Relaxed surfaces of Fe4Ga13 (C2/m)

Miller indices refer to the conventional cell with roughly a = 15.3 Å, b = 8.0 Å, c = 12.6 Å, beta = 108.0°. A slab's termination, or an adsorbate's site, needn't be the most stable one. Unless it was free, the lattice is the bulk crystal's, which may come from another functional.

A (001) slab (24 Fe and 78 Ga atoms), relaxed in r2SCAN with the first 36 atoms held:
102
Lattice="8.1311 0 0 0 15.4025 0 0 0 25.8392" pbc="T T F"
Ga 0 0 10.602
Ga 4.066 7.701 10.602
Ga 4.066 3.739 10.672
Ga 0 11.44 10.672
Ga 1.838 1.998 10.889
Ga 6.293 1.998 10.889
Ga 2.228 9.699 10.889
Ga 5.903 9.699 10.889
Ga 4.066 0.807 11.584
Ga 0 8.508 11.584
Fe 4.066 5.699 12.035
Fe 0 5.882 11.996
Fe 0 13.4 12.035
Fe 4.066 13.584 11.996
Ga 1.809 4.263 12.619
Ga 6.322 4.263 12.619
Ga 2.257 11.964 12.619
Ga 5.874 11.964 12.619
Ga 2.222 7.148 12.666
Ga 5.909 7.148 12.666
Ga 1.843 14.849 12.666
Ga 6.288 14.849 12.666
Ga 0 1.832 13.206
Ga 4.066 9.533 13.206
Fe 2.363 1.833 13.279
Fe 5.768 1.833 13.279
Fe 1.703 9.535 13.279
Fe 6.428 9.535 13.279
Ga 4.066 3.576 13.841
Ga 0 11.277 13.841
Ga 4.066 0.182 14.133
Ga 0 7.884 14.133
Ga 0 5.361 14.446
Ga 4.066 13.062 14.446
Ga 4.066 6.048 14.54
Ga 0 13.75 14.54
Ga 4.066 0.01 7.264
Ga 0 7.711 7.264
Ga 4.066 5.873 7.52
Ga 0 13.574 7.52
Ga 0 3.912 7.682
Ga 4.066 11.613 7.682
Fe 1.568 5.812 7.93
Fe 6.563 5.812 7.93
Fe 2.497 13.513 7.93
Fe 5.634 13.513 7.93
Ga 1.678 0.461 8.28
Ga 6.453 0.461 8.28
Ga 2.488 3.474 8.264
Ga 5.643 3.474 8.264
Ga 2.388 8.162 8.28
Ga 5.743 8.162 8.28
Ga 1.578 11.176 8.264
Ga 6.553 11.176 8.264
Fe 4.066 1.82 9.17
Fe 0 1.943 9.193
Fe 0 9.521 9.17
Fe 4.066 9.645 9.193
Ga 0 6.871 9.686
Ga 4.066 14.572 9.686
Ga 2.29 5.695 10.262
Ga 5.841 5.695 10.262
Ga 1.775 13.397 10.262
Ga 6.356 13.397 10.262
Ga 0 4.025 10.427
Ga 4.066 11.726 10.427
Ga 1.665 0.555 15.252
Ga 6.467 0.555 15.252
Ga 1.825 3.275 15.283
Ga 6.307 3.275 15.283
Ga 2.401 8.257 15.252
Ga 5.73 8.257 15.252
Ga 2.241 10.976 15.283
Ga 5.89 10.976 15.283
Fe 4.066 4.214 16.352
Fe 0 11.916 16.352
Ga 2.1 5.734 16.592
Ga 6.032 5.734 16.592
Fe 0 7.058 16.605
Ga 1.966 13.436 16.592
Ga 6.165 13.436 16.592
Fe 4.066 14.759 16.605
Fe 0 4.396 16.692
Fe 4.066 12.097 16.692
Fe 4.066 7.264 16.837
Fe 0 14.965 16.837
Ga 4.066 1.846 17.022
Ga 0 9.547 17.022
Ga 0 1.998 17.177
Ga 4.066 9.699 17.177
Ga 2.076 0.394 18.001
Ga 6.055 0.394 18.001
Ga 1.99 8.095 18.001
Ga 6.141 8.095 18.001
Ga 2.098 3.472 18.114
Ga 6.033 3.472 18.114
Ga 1.968 11.173 18.114
Ga 6.163 11.173 18.114
Ga 4.066 5.428 18.62
Ga 0 13.129 18.62
Ga 0 5.81 18.925
Ga 4.066 13.511 18.925

A (001) slab (24 Fe and 78 Ga atoms, net moment 0.6 μB), relaxed in r2SCAN with the first 36 atoms held:
102
Lattice="8.1311 0 0 0 15.4025 0 0 0 26.1517" pbc="T T F"
Ga 0 0 10.914
Ga 4.066 7.701 10.914
Ga 4.066 3.739 10.984
Ga 0 11.44 10.984
Ga 1.838 1.998 11.201
Ga 6.293 1.998 11.201
Ga 2.228 9.699 11.201
Ga 5.903 9.699 11.201
Ga 4.066 0.807 11.896
Ga 0 8.508 11.896
Fe 4.066 5.699 12.348
Fe 0 5.882 12.308
Fe 0 13.4 12.348
Fe 4.066 13.584 12.308
Ga 1.809 4.263 12.932
Ga 6.322 4.263 12.932
Ga 2.257 11.964 12.932
Ga 5.874 11.964 12.932
Ga 2.222 7.148 12.979
Ga 5.909 7.148 12.979
Ga 1.843 14.849 12.979
Ga 6.288 14.849 12.979
Ga 0 1.832 13.518
Ga 4.066 9.533 13.518
Fe 2.363 1.833 13.591
Fe 5.768 1.833 13.591
Fe 1.703 9.535 13.591
Fe 6.428 9.535 13.591
Ga 4.066 3.576 14.154
Ga 0 11.277 14.154
Ga 4.066 0.182 14.446
Ga 0 7.884 14.446
Ga 0 5.361 14.758
Ga 4.066 13.062 14.758
Ga 4.066 6.048 14.852
Ga 0 13.75 14.852
Ga 4.066 13.428 6.235
Ga 4.066 0.166 7.626
Ga 0 7.72 7.579
Ga 4.066 5.88 7.832
Ga 0 13.572 7.794
Ga 0 3.919 7.993
Ga 4.066 11.555 8.005
Fe 1.57 5.819 8.248
Fe 6.561 5.819 8.248
Fe 2.451 13.52 8.207
Fe 5.681 13.52 8.207
Ga 1.644 0.457 8.612
Ga 6.487 0.457 8.612
Ga 2.475 3.48 8.597
Ga 5.656 3.48 8.597
Ga 2.383 8.171 8.607
Ga 5.748 8.171 8.607
Ga 1.562 11.189 8.615
Ga 6.569 11.189 8.615
Fe 4.066 1.837 9.5
Fe 0 1.966 9.522
Fe 0 9.506 9.495
Fe 4.066 9.655 9.519
Ga 0 6.868 10
Ga 4.066 14.557 9.98
Ga 2.293 5.703 10.579
Ga 5.838 5.703 10.579
Ga 1.771 13.401 10.558
Ga 6.36 13.401 10.558
Ga 0 4.034 10.748
Ga 4.066 11.714 10.777
Ga 1.664 0.529 15.544
Ga 6.467 0.529 15.544
Ga 2.251 11.003 15.543
Ga 5.88 11.003 15.543
Ga 1.819 3.292 15.561
Ga 6.312 3.292 15.561
Ga 2.348 8.244 15.606
Ga 5.783 8.244 15.606
Fe 0 7 16.785
Fe 4.066 4.215 16.857
Fe 0 11.901 16.854
Fe 4.066 14.756 16.889
Fe 0 4.422 17.022
Ga 2.099 5.762 16.99
Ga 6.032 5.762 16.99
Fe 4.066 12.076 16.976
Fe 4.066 7.273 17.08
Ga 2.001 13.42 17.14
Ga 6.13 13.42 17.14
Fe 0 14.961 17.122
Ga 4.066 1.807 17.209
Ga 0 9.426 17.232
Ga 4.066 9.667 17.4
Ga 0 1.996 17.472
Ga 2.083 0.441 18.248
Ga 6.049 0.441 18.248
Ga 2.121 3.379 18.3
Ga 6.01 3.379 18.3
Ga 1.939 10.979 18.258
Ga 6.192 10.979 18.258
Ga 2.091 8.09 18.489
Ga 6.04 8.09 18.489
Ga 4.066 5.653 18.978
Ga 0 13.268 19.013
Ga 0 6.854 19.385

A (100) slab (24 Fe and 78 Ga atoms), relaxed in r2SCAN with the first 42 atoms held:
102
Lattice="8.1311 0 0 0 12.632 0 0 0 28.6168" pbc="T T F"
Ga 0 1.7 11.718
Ga 0 6.763 11.682
Fe 0 4.272 11.945
Fe 0 9.193 11.947
Ga 0 11.714 11.913
Fe 4.066 4.367 12.107
Fe 4.066 9.041 12.115
Ga 2.379 10.769 12.544
Ga 5.752 10.769 12.544
Ga 2.228 2.729 12.636
Ga 5.903 2.729 12.636
Fe 1.703 0.405 13.219
Fe 6.428 0.405 13.219
Ga 4.066 0.474 13.195
Ga 1.809 5.366 13.292
Ga 6.322 5.366 13.292
Ga 1.81 8.145 13.352
Ga 6.321 8.145 13.352
Ga 4.066 6.741 13.567
Ga 0 3.474 14.224
Ga 0 10.03 14.206
Ga 4.066 3.677 14.393
Ga 4.066 9.753 14.411
Ga 0 0.41 15.05
Ga 2.257 1.785 15.325
Ga 5.874 1.785 15.325
Ga 2.255 11.638 15.265
Ga 5.876 11.638 15.265
Ga 0 6.677 15.422
Fe 2.363 6.746 15.398
Fe 5.768 6.746 15.398
Ga 1.838 4.422 15.981
Ga 6.293 4.422 15.981
Ga 1.687 9.014 16.073
Ga 6.444 9.014 16.073
Fe 0 2.784 16.51
Fe 0 10.742 16.501
Fe 4.066 2.879 16.672
Ga 4.066 8.069 16.703
Fe 4.066 10.591 16.67
Ga 4.066 0.388 16.934
Ga 4.066 5.451 16.899
Ga 0 3.466 6.53
Ga 0 6.415 7.188
Ga 4.066 4.276 7.642
Ga 4.066 10.63 7.823
Fe 1.647 4.359 8.075
Fe 6.484 4.359 8.075
Ga 1.9 9.182 8.094
Ga 6.231 9.182 8.094
Ga 2.431 2.079 8.161
Ga 5.7 2.079 8.161
Ga 1.89 12.103 8.188
Ga 6.242 12.103 8.188
Ga 2.585 6.577 8.296
Ga 5.546 6.577 8.296
Fe 4.066 0.345 9.104
Fe 4.066 8.37 9.154
Ga 0 2.839 9.372
Fe 0 0.343 9.497
Fe 0 8.223 9.463
Ga 0 10.601 9.504
Ga 0 5.538 9.583
Ga 2.278 4.476 10.419
Ga 5.853 4.476 10.419
Ga 4.066 10.744 10.356
Ga 4.066 2.43 10.473
Ga 2.128 8.585 10.689
Ga 6.004 8.585 10.689
Ga 2.286 0.331 10.798
Ga 5.846 0.331 10.798
Ga 4.066 6.595 10.927
Ga 0 0.556 17.69
Ga 1.78 6.82 17.819
Ga 6.351 6.82 17.819
Ga 1.938 11.198 17.928
Ga 6.193 11.198 17.928
Ga 0 4.721 18.143
Ga 1.788 2.675 18.197
Ga 6.344 2.675 18.197
Ga 0 9.039 18.26
Ga 4.066 1.613 19.034
Fe 4.066 6.807 19.121
Ga 4.066 9.182 19.112
Ga 4.066 4.311 19.245
Fe 4.066 11.559 19.154
Fe 0 6.806 19.513
Fe 0 11.413 19.463
Ga 1.481 0.574 20.321
Ga 6.65 0.574 20.321
Ga 2.176 7.68 20.429
Ga 5.955 7.68 20.429
Fe 2.418 2.791 20.542
Fe 5.713 2.791 20.542
Ga 1.635 5.072 20.456
Ga 6.497 5.072 20.456
Ga 2.166 10.601 20.523
Ga 5.965 10.601 20.523
Ga 0 9.153 20.794
Ga 0 2.875 20.975
Ga 4.066 0.735 21.429
Ga 4.066 3.683 22.087

A (10-1) slab (24 Fe and 78 Ga atoms), relaxed in r2SCAN:
102
Lattice="8.1311 0 0 0 16.6242 0 0 0 25.1458" pbc="T T F"
Fe 0 6.219 7.248
Ga 4.066 3.494 7.272
Fe 4.066 6.106 7.541
Ga 4.066 8.946 7.456
Ga 2.024 14.49 7.489
Ga 6.107 14.49 7.489
Ga 1.791 4.635 7.826
Ga 6.34 4.635 7.826
Ga 2.171 10.849 7.772
Ga 5.96 10.849 7.772
Ga 4.066 0.982 7.862
Ga 4.066 12.965 8.089
Ga 1.874 7.537 8.153
Ga 6.257 7.537 8.153
Ga 0 12.483 8.214
Ga 1.535 0.327 8.734
Ga 6.596 0.327 8.734
Ga 0 2.717 8.777
Fe 0 14.974 8.861
Fe 4.066 15.34 8.96
Fe 2.412 2.596 9.218
Fe 5.719 2.596 9.218
Ga 0 9.04 9.598
Ga 4.066 4.552 9.723
Ga 0 5.957 9.672
Ga 4.066 7.128 9.789
Ga 4.066 11.021 9.834
Fe 2.447 9.138 10.041
Fe 5.684 9.138 10.041
Ga 2.091 14.395 10.126
Ga 6.04 14.395 10.126
Ga 4.066 1.106 10.437
Ga 1.572 11.498 10.406
Ga 6.559 11.498 10.406
Fe 0 13.373 10.801
Ga 1.732 4.257 10.908
Ga 6.399 4.257 10.908
Fe 4.066 13.307 10.966
Ga 0 16.088 11.091
Ga 1.716 1.549 11.431
Ga 6.415 1.549 11.431
Ga 1.823 7.087 11.369
Ga 6.308 7.087 11.369
Ga 4.066 15.587 11.761
Fe 4.066 5.774 12.038
Ga 4.066 8.681 11.976
Fe 0 5.581 12.106
Ga 4.066 3.368 12.425
Ga 1.668 9.656 12.389
Ga 6.463 9.656 12.389
Ga 4.066 11.52 12.556
Ga 0 11.732 12.602
Ga 0 3.257 12.727
Ga 2.397 13.594 12.764
Ga 5.734 13.594 12.764
Fe 4.066 1.045 13.047
Fe 0 0.85 13.115
Ga 0 14.571 13.177
Ga 0 7.662 13.392
Ga 2.35 5.076 13.723
Ga 5.781 5.076 13.723
Ga 2.243 16.163 13.785
Ga 5.888 16.163 13.785
Ga 4.066 7.162 14.061
Ga 2.334 2.367 14.245
Ga 5.797 2.367 14.245
Fe 0 9.942 14.189
Fe 4.066 9.878 14.354
Ga 0 5.518 14.716
Ga 2.497 11.756 14.754
Ga 5.634 11.756 14.754
Ga 1.977 8.855 15.025
Ga 6.155 8.855 15.025
Fe 1.618 14.112 15.113
Fe 6.513 14.112 15.113
Ga 0 12.228 15.319
Ga 0 2.074 15.429
Ga 0 16.123 15.364
Ga 4.066 0.67 15.482
Ga 4.066 14.213 15.558
Fe 1.653 4.028 15.935
Fe 6.478 4.028 15.935
Fe 0 7.905 16.185
Fe 4.066 8.274 16.293
Ga 4.066 3.906 16.375
Ga 2.531 6.295 16.42
Ga 5.6 6.295 16.42
Ga 4.066 10.763 16.943
Ga 2.191 15.713 17.001
Ga 5.94 15.713 17.001
Ga 0 10.279 17.06
Ga 2.274 1.99 17.328
Ga 5.857 1.99 17.328
Ga 0 5.643 17.291
Ga 1.889 12.394 17.386
Ga 6.242 12.394 17.386
Fe 0 0.519 17.613
Ga 2.038 8.75 17.663
Ga 6.093 8.75 17.663
Ga 0 14.303 17.691
Fe 4.066 0.406 17.906
Ga 0 3.13 17.881
